Relaxed surfaces of Na2TiGeO5 (P4/nmm)

Miller indices refer to the conventional cell with roughly a = 6.7 Å, c = 5.2 Å. A slab's termination, or an adsorbate's site, needn't be the most stable one. Unless it was free, the lattice is the bulk crystal's, which may come from another functional.

A (001) slab with OH added as an adsorbate (4 Ge, 1 H, 8 Na, 21 O and 4 Ti atoms, net moment 1 μB), relaxed in r2SCAN with the first 25 atoms held:
38
Lattice="6.6431 0 0 0 6.6431 0 0 0 25.0972" pbc="T T F"
Na 6.385 3.58 6.587
Na 3.58 6.385 6.587
O 4.982 4.982 7.47
O 3.558 1.647 7.699
O 6.407 1.675 7.699
O 1.647 3.558 7.699
O 1.675 6.407 7.699
Ti 1.661 1.661 8.311
Ge 4.982 1.661 8.718
Ge 1.661 4.982 8.718
Ti 4.982 4.982 9.172
O 4.98 0.234 9.744
O 4.984 3.087 9.744
O 0.234 4.98 9.744
O 3.087 4.984 9.744
O 1.661 1.661 10.022
Na 0.007 0.007 11.29
Na 3.315 3.315 11.29
Na 6.636 3.328 11.308
Na 3.328 6.636 11.308
O 4.982 4.982 12.576
O 3.556 1.663 12.853
O 6.409 1.659 12.853
O 1.663 3.556 12.853
O 1.659 6.409 12.853
Ti 1.676 1.644 13.476
Ge 1.65 4.979 13.845
Ge 4.986 1.679 13.888
Ti 4.98 4.987 14.289
O 4.976 0.219 14.869
O 4.907 3.118 14.882
O 3.061 5.039 14.888
O 0.223 5.056 14.873
O 1.752 1.614 15.157
Na 3.002 3.208 16.301
Na 1.578 6.287 16.429
O 2.212 4.658 17.855
H 2.057 4.548 18.797

A (001) slab (4 Ge, 8 Na, 20 O and 4 Ti atoms), relaxed in r2SCAN with the first 25 atoms held:
36
Lattice="6.6431 0 0 0 6.6431 0 0 0 25.0972" pbc="T T F"
Na 6.385 3.58 6.587
Na 3.58 6.385 6.587
O 4.982 4.982 7.47
O 3.558 1.647 7.699
O 6.407 1.675 7.699
O 1.647 3.558 7.699
O 1.675 6.407 7.699
Ti 1.661 1.661 8.311
Ge 4.982 1.661 8.718
Ge 1.661 4.982 8.718
Ti 4.982 4.982 9.172
O 4.98 0.234 9.744
O 4.984 3.087 9.744
O 0.234 4.98 9.744
O 3.087 4.984 9.744
O 1.661 1.661 10.022
Na 0.007 0.007 11.29
Na 3.315 3.315 11.29
Na 6.636 3.328 11.308
Na 3.328 6.636 11.308
O 4.982 4.982 12.576
O 3.556 1.663 12.853
O 6.409 1.659 12.853
O 1.663 3.556 12.853
O 1.659 6.409 12.853
Ti 1.662 1.66 13.426
Ge 4.983 1.663 13.88
Ge 1.66 4.982 13.877
Ti 4.981 4.984 14.287
O 4.999 0.237 14.897
O 4.964 3.089 14.897
O 0.234 4.993 14.896
O 3.082 4.974 14.9
O 1.664 1.659 15.127
Na 0.264 0.253 16.008
Na 3.059 3.069 16.009

A (001) slab (4 Ge, 8 Na, 20 O and 4 Ti atoms), relaxed in HSE06+D4 with the first 25 atoms held:
36
Lattice="6.6431 0 0 0 6.6431 0 0 0 25.0972" pbc="T T F"
Na 6.385 3.58 6.587
Na 3.58 6.385 6.587
O 4.982 4.982 7.47
O 3.558 1.647 7.699
O 6.407 1.675 7.699
O 1.647 3.558 7.699
O 1.675 6.407 7.699
Ti 1.661 1.661 8.311
Ge 4.982 1.661 8.718
Ge 1.661 4.982 8.718
Ti 4.982 4.982 9.172
O 4.98 0.234 9.744
O 4.984 3.087 9.744
O 0.234 4.98 9.744
O 3.087 4.984 9.744
O 1.661 1.661 10.022
Na 0.007 0.007 11.29
Na 3.315 3.315 11.29
Na 6.636 3.328 11.308
Na 3.328 6.636 11.308
O 4.982 4.982 12.576
O 3.556 1.663 12.853
O 6.409 1.659 12.853
O 1.663 3.556 12.853
O 1.659 6.409 12.853
Ti 1.661 1.661 13.414
Ge 4.982 1.661 13.87
Ge 1.661 4.982 13.87
Ti 4.982 4.982 14.271
O 4.999 0.231 14.877
O 4.966 3.09 14.877
O 0.231 4.999 14.877
O 3.09 4.966 14.877
O 1.661 1.661 15.101
Na 0.259 0.259 15.985
Na 3.063 3.063 15.985
